Relaxed structures: F-43m YNiSb(110) on F-43m ThNiSn(110)

1 cell of YNiSb(110) on 1 of ThNiSn(110), with [1-10] along [1-10]; the film is strained by +3.6% and +3.6% in the plane and −2.2% along its normal. The learned potential PET-MAD placed the film on the substrate, for up to three pairs of terminations. DFT then relaxed up to 6 Å on each side of the interface, with the rest of the substrate held and the rest of the film rigid, and the same atoms of each slab alone.

The interface (20 Ni, 10 Sb, 10 Sn, 10 Th and 10 Y atoms), relaxed in r2SCAN+rVV10:
60
Lattice="4.6261 0 0 0 6.5422 0 0 0 56" pbc="T T F"
Sn 2.307 0.121 6.614
Th 2.307 3.347 6.729
Ni 4.621 1.612 6.87
Th 4.623 0.032 8.945
Sn 0 3.307 8.983
Ni 2.309 4.886 8.968
Sn 2.313 0 11.29
Ni 0 1.636 11.29
Th 2.313 3.271 11.29
Th 0 0 13.604
Sn 0 3.271 13.604
Ni 2.313 4.907 13.604
Sn 2.313 0 15.916
Ni 0 1.636 15.916
Th 2.313 3.271 15.916
Th 0 0 18.23
Sn 0 3.271 18.23
Ni 2.313 4.907 18.23
Sn 2.313 0 20.542
Ni 0 1.636 20.542
Th 2.313 3.271 20.542
Th 0 0 22.856
Sn 0 3.271 22.856
Ni 2.313 4.907 22.856
Sn 2.313 0.003 25.153
Ni 0 1.632 25.163
Th 2.313 3.274 25.18
Ni 2.314 4.923 27.426
Th 0.001 6.529 27.439
Sn 0.001 3.26 27.517
Ni 0.001 1.579 29.675
Y 2.314 3.21 29.675
Sb 2.314 6.503 29.76
Sb 0.001 3.216 31.883
Ni 2.314 4.878 31.894
Y 0.001 6.458 31.907
Ni 0.002 1.602 34.073
Y 2.314 3.19 34.064
Sb 2.314 6.484 34.076
Sb 0.002 3.215 36.246
Ni 2.315 4.867 36.247
Y 0.001 6.461 36.247
Ni 0.002 1.596 38.43
Y 2.314 3.19 38.43
Sb 2.315 6.486 38.429
Sb 0.002 3.215 40.613
Ni 2.315 4.867 40.613
Y 0.001 6.461 40.614
Ni 0.002 1.596 42.797
Y 2.314 3.19 42.797
Sb 2.315 6.486 42.796
Sb 0.002 3.215 44.98
Ni 2.315 4.867 44.98
Y 0.001 6.461 44.98
Ni 0.003 1.57 47.175
Y 2.317 3.174 47.162
Sb 2.312 6.495 47.181
Ni 2.315 4.795 49.157
Y 0 6.474 49.327
Sb 0.003 3.283 49.401

The strained slab of F-43m YNiSb(110) alone (10 Ni, 10 Sb and 10 Y atoms), relaxed in r2SCAN+rVV10:
30
Lattice="4.6261 0 0 0 6.5422 0 0 0 33.6" pbc="T T F"
Sb 2.314 0.011 6.947
Y 2.314 3.199 7.029
Ni 0.001 1.571 7.222
Sb 0.002 3.233 9.153
Ni 2.315 4.789 9.165
Y 0.002 6.44 9.163
Y 2.315 3.173 11.342
Sb 2.315 6.477 11.347
Ni 0.002 1.611 11.356
Sb 0.002 3.215 13.519
Ni 2.315 4.867 13.519
Y 0.002 6.461 13.52
Ni 0.002 1.596 15.703
Y 2.314 3.19 15.703
Sb 2.315 6.486 15.702
Sb 0.002 3.215 17.886
Ni 2.315 4.867 17.886
Y 0.002 6.461 17.887
Ni 0.002 1.596 20.069
Y 2.314 3.19 20.07
Sb 2.315 6.486 20.069
Sb 0.002 3.215 22.252
Ni 2.315 4.867 22.253
Y 0.002 6.461 22.253
Ni 0.003 1.57 24.448
Y 2.317 3.174 24.435
Sb 2.312 6.494 24.454
Ni 2.316 4.795 26.43
Y 0.001 6.474 26.599
Sb 0.004 3.283 26.674
